Relaxed crystal structures

LiAl3P2Se2 (P-4m2), relaxed in r2SCAN+rVV10:
{"group": "P-4m2", "cell": {"a": 3.875, "c": 11.464}, "sites": [["Li", "1a", 0, 0, 0], ["Se", "2g", 0, 0.5, 0.1382], ["Al", "2f", 0.5, 0.5, 0.2624], ["P", "2g", 0, 0.5, 0.6191], ["Al", "1d", 0, 0, 0.5]]}

NaAl3P2Se2 (P-4m2), relaxed in r2SCAN+rVV10:
{"group": "P-4m2", "cell": {"a": 3.887, "c": 12.315}, "sites": [["Na", "1a", 0, 0, 0], ["Se", "2g", 0, 0.5, 0.1645], ["Al", "2f", 0.5, 0.5, 0.2794], ["P", "2g", 0, 0.5, 0.6105], ["Al", "1d", 0, 0, 0.5]]}

MgAlPSe (Pmn21), relaxed in r2SCAN+rVV10:
{"group": "Pmn2_1", "cell": {"a": 3.96, "b": 7.138, "c": 6.504}, "sites": [["Al", "2a", 0, 0.0674, 0], ["P", "2a", 0, 0.069, 0.3643], ["Mg", "2a", 0, 0.4009, 0.4932], ["Se", "2a", 0, 0.3957, 0.888]]}

BeAlPTe (Pmn21), relaxed in r2SCAN+rVV10:
{"group": "Pmn2_1", "cell": {"a": 3.911, "b": 6.774, "c": 6.455}, "sites": [["Al", "2a", 0, 0.0609, 0], ["P", "2a", 0, 0.0916, 0.3671], ["Be", "2a", 0, 0.3938, 0.4644], ["Te", "2a", 0, 0.4254, 0.8428]]}

CdAl3P3Se (P3m1), relaxed in r2SCAN+rVV10:
{"group": "P3m1", "cell": {"a": 3.92, "c": 13.22}, "sites": [["Al", "1a", 0, 0, 0], ["Se", "1a", 0, 0, 0.1814], ["Cd", "1b", "1/3", "2/3", 0.2812], ["P", "1b", "1/3", "2/3", 0.4693], ["Al", "1a", 0, 0, 0.5255], ["P", "1a", 0, 0, 0.7064], ["Al", "1b", "1/3", "2/3", 0.7636], ["P", "1b", "1/3", "2/3", 0.9444]]}
